Relaxed structures from a DFT study of the aqueous equilibrium [Cu(H2O)6]²⁺ + C2H3N4⁻ ⇌ [Cu(C2H4N4)(OH)(H2O)3]⁺ + 2 H2O; ligand, in any protonation state: 3-amino-1,2,4-triazole

They can include metastable forms and fragments. Learned potentials proposed many of the starting structures.

A dissolved species (2 C, 1 Cu, 11 H, 4 N and 4 O atoms, charge +1, doublet), relaxed in B3LYP-D4 in a continuum of water:
22
pbc="F F F"
Cu -0.66 0.369 -0.952
C 2.403 0.41 1.699
N 2.303 -0.955 1.628
C 1.322 -1.225 0.72
N 0.92 -2.437 0.319
N 0.856 -0.059 0.27
N 1.544 0.963 0.893
H 3.106 0.93 2.346
H 0.092 -2.44 -0.297
H 1.189 -3.259 0.85
O -2.329 0.753 0.667
O -1.948 1.028 -2.424
O -0.991 -1.461 -1.394
O -0.08 2.335 -0.731
H 2.854 -1.637 2.147
H -1.912 0.883 1.533
H -2.866 -0.048 0.775
H -1.66 1.854 -2.85
H -2.045 0.384 -3.146
H -1.919 -1.564 -1.652
H 0.606 2.274 -0.02
H -0.785 2.904 -0.382

A dissolved species (2 C, 1 Cu, 9 H, 4 N and 3 O atoms, charge +1, doublet), relaxed in B3LYP-D4 in a continuum of water:
19
pbc="F F F"
Cu 0.176 0.856 -1.042
C -1.662 -1.518 1.653
N -0.404 -1.675 2.172
C 0.431 -0.915 1.407
N 1.746 -0.764 1.58
N -0.312 -0.328 0.463
N -1.628 -0.716 0.629
H -2.546 -2.007 2.057
H 2.247 -1.342 2.245
H 2.231 -0.203 0.865
O 2.002 0.937 -0.55
O 0.456 1.885 -2.764
O -1.817 0.946 -1.442
H 1.24 2.461 -2.78
H 2.556 1.219 -1.292
H -2.208 0.291 -0.81
H -0.291 2.448 -3.03
H -0.139 -2.244 2.975
H -2.078 0.669 -2.336

A dissolved species (2 C, 1 Cu, 13 H, 4 N and 5 O atoms, charge +1, doublet), relaxed in B3LYP-D4 in a continuum of water:
25
pbc="F F F"
Cu 0.108 -0.89 0.274
C 0.959 3.011 0.309
N -0.101 3.179 -0.516
C -0.511 1.921 -0.725
N -1.596 1.51 -1.525
N 0.245 1.037 -0.061
N 1.208 1.739 0.599
H 1.563 3.83 0.702
H -1.291 1.282 -2.476
H -2.296 2.249 -1.599
O -0.868 -0.66 2.453
O 1.137 -1.525 -1.744
O 1.939 -0.727 1.249
O 0.015 -2.89 0.625
O -1.818 -0.964 -0.448
H -1.655 -0.095 2.407
H -0.265 -0.189 3.049
H 1.273 -0.742 -2.301
H 0.584 -2.113 -2.282
H 2.671 -1.107 0.735
H 2.048 0.263 1.195
H -0.341 -3.068 1.512
H 0.884 -3.324 0.605
H -1.935 -1.647 -1.127
H -1.958 -0.08 -0.91

A dissolved species (2 C, 1 Cu, 11 H, 4 N and 4 O atoms, charge +1, doublet), relaxed in B3LYP-D4 in a continuum of water:
22
pbc="F F F"
Cu 0.937 0.349 -0.396
C -0.927 -0.825 2.933
N -2.06 -0.322 2.383
C -1.643 0.088 1.179
N -2.42 0.705 0.18
N -0.334 -0.14 1.004
N 0.129 -0.746 2.133
H -0.876 -1.259 3.931
H -2.754 0.024 -0.509
H -3.24 1.162 0.583
O 2.393 1.066 -1.593
O -0.309 1.781 -1.111
O 2.365 -0.57 0.741
O 0.496 -1.353 -1.831
H 2.093 1.352 -2.472
H 3.123 0.443 -1.753
H -1.22 1.56 -0.739
H -0.397 1.773 -2.079
H 1.804 -0.878 1.508
H 2.741 -1.367 0.332
H 0.474 -1.095 -2.766
H -0.374 -1.747 -1.66

A dissolved species with 12 outer waters (2 C, 1 Cu, 35 H, 4 N and 16 O atoms, charge +1, doublet), relaxed in B3LYP-D4 in a continuum of water:
58
pbc="F F F"
Cu 0.85 0.332 -0.42
C 3.579 0.426 2.57
N 3.617 -0.931 2.403
C 2.759 -1.206 1.386
N 2.549 -2.424 0.841
N 2.223 -0.061 0.969
N 2.752 0.969 1.72
H 4.168 0.957 3.315
H 1.694 -2.478 0.28
H 2.773 -3.236 1.41
O -0.886 1.147 1.117
O 0.169 0.771 -2.258
O 0.051 -1.432 -0.372
O 1.594 2.263 -0.382
H 4.191 -1.618 2.935
H -0.627 0.746 1.98
H -1.625 0.591 0.78
H -0.402 1.591 -2.294
H -0.368 0.092 -2.737
H 0.1 -1.921 -1.218
H 2.108 2.265 0.456
H 0.846 2.902 -0.241
O -3.332 -2.5 1.765
H -2.362 -2.638 1.898
H -3.666 -3.344 1.427
O -0.687 3.622 0.114
H -0.796 4.414 0.691
H -0.895 2.824 0.657
O -1.542 -0.767 -3.734
H -2.322 -0.306 -3.347
H -1.449 -0.431 -4.657
O -1.563 2.809 -2.354
H -1.406 3.204 -1.466
H -2.336 2.21 -2.261
O -3.398 0.696 -2.286
H -4.362 0.688 -2.382
H -3.195 0.18 -1.46
O -1.226 0.15 -6.323
H -0.323 -0.017 -6.638
H -1.322 1.115 -6.37
O -0.605 -2.489 1.952
H -0.072 -3.277 2.13
H -0.323 -2.159 1.043
O -2.515 -0.656 -0.157
H -1.597 -1.022 -0.318
H -2.948 -1.297 0.451
O -0.971 5.907 1.646
H -1.861 6.001 2.02
H -0.382 5.927 2.417
O -0.008 -2.854 -2.855
H -0.52 -3.672 -2.77
H -0.639 -2.192 -3.22
O 5.12 -2.844 3.773
H 5.008 -2.833 4.737
H 6.078 -2.769 3.637
O -0.188 -0.214 3.417
H 0.754 -0.113 3.618
H -0.264 -1.094 2.97

A dissolved species with 12 outer waters (2 C, 1 Cu, 35 H, 4 N and 16 O atoms, charge +1, doublet), relaxed in B3LYP-D4 in a continuum of water:
58
pbc="F F F"
Cu 1.851 0.801 0.59
C -0.388 -0.668 3.584
N -1.42 0.037 3.055
C -0.881 0.579 1.945
N -1.541 1.402 1.03
N 0.403 0.237 1.814
N 0.717 -0.589 2.861
H -0.457 -1.251 4.502
H -1.799 0.895 0.168
H -2.388 1.801 1.435
O 3.454 1.586 -0.273
O 0.773 2.396 -0.04
O 3.107 -0.391 1.713
O 1.496 -0.879 -0.929
H 3.344 2.025 -1.162
H 4.248 0.991 -0.36
H -0.154 2.271 0.303
H 0.685 2.474 -1.028
H 2.461 -0.771 2.362
H 3.429 -1.135 1.151
H 0.985 -0.613 -1.733
H 0.925 -1.536 -0.453
O -5.439 0.611 2.273
H -4.826 1.035 2.924
H -5.377 1.156 1.474
O 5.59 -0.024 -0.611
H 5.115 -0.883 -0.528
H 6.196 0.005 0.146
O -0.102 -0.05 -2.969
H -0.967 -0.144 -2.496
H -0.184 -0.53 -3.827
O -3.609 1.43 4.142
H -3.332 2.359 4.167
H -2.814 0.932 3.817
O -0.215 -1.34 -5.402
H -0.183 -2.307 -5.327
H -1.027 -1.164 -5.903
O 3.245 2.726 -2.686
H 3.519 3.655 -2.67
H 2.266 2.744 -2.82
O -3.704 -1.574 2.317
H -4.4 -0.886 2.195
H -2.943 -1.06 2.668
O -2.571 -2.419 0.048
H -3.039 -3.192 -0.301
H -3.06 -2.146 0.876
O 0.124 -2.732 0.52
H -0.852 -2.647 0.396
H 0.289 -2.435 1.43
O 0.544 2.512 -2.723
H 0.259 1.58 -2.938
H -0.102 3.107 -3.131
O 3.834 -2.09 -0.317
H 3.005 -1.776 -0.756
H 3.844 -3.055 -0.389
O -2.309 -0.149 -1.406
H -3.164 0.104 -1.783
H -2.465 -1.013 -0.946

A dissolved species with 12 outer waters (2 C, 1 Cu, 37 H, 4 N and 17 O atoms, charge +1, doublet), relaxed in B3LYP-D4 in a continuum of water:
61
pbc="F F F"
Cu 0.01 0.04 0.791
C 1.47 -1.131 -2.821
N 0.354 -1.912 -2.846
C -0.325 -1.631 -1.703
N -1.474 -2.232 -1.291
N 0.363 -0.724 -1.018
N 1.5 -0.41 -1.731
H 2.217 -1.116 -3.612
H -2.079 -2.568 -2.047
H -1.957 -1.651 -0.587
O 0.107 -1.799 2.262
O -0.191 1.222 2.445
O -1.894 -0.139 0.517
O -0.738 3.357 -1.231
O 2.022 0.416 0.898
H 0.053 -2.579 -3.594
H 1.029 -1.834 2.594
H -0.05 -2.639 1.764
H -0.924 0.857 2.998
H -0.405 2.153 2.167
H -2.369 0.039 1.341
H 0.15 3.012 -1.485
H -1.372 2.616 -1.382
H 2.381 0.192 0.017
H 2.18 1.407 1.013
O -1.704 -0.486 3.891
H -1.145 -1.118 3.379
H -2.617 -0.694 3.639
O 3.548 3.116 3.561
H 3.008 2.36 3.91
H 4.466 2.804 3.579
O -0.69 -3.592 -4.782
H -0.61 -4.535 -4.575
H -1.617 -3.347 -4.536
O 2.354 3.013 1.105
H 2.856 3.135 1.95
H 1.449 3.356 1.283
O -0.341 3.65 1.39
H -0.574 3.595 0.418
H -0.737 4.465 1.732
O -2.557 1.302 -1.528
H -2.351 0.746 -0.7
H -3.458 1.636 -1.405
O -2.314 0.039 -3.933
H -2.415 0.491 -3.055
H -2.772 0.612 -4.565
O -0.393 -4.014 0.716
H -0.852 -3.565 -0.03
H -1.047 -4.629 1.081
O 1.891 1.088 4.354
H 1.158 1.197 3.709
H 2.305 0.245 4.074
O -3.027 -2.571 -3.84
H -2.875 -1.594 -3.925
H -3.928 -2.735 -4.155
O 1.87 2.495 -1.727
H 2.228 2.709 -0.844
H 1.848 1.514 -1.753
O 2.731 -1.228 2.994
H 3.556 -1.734 2.947
H 2.7 -0.672 2.183
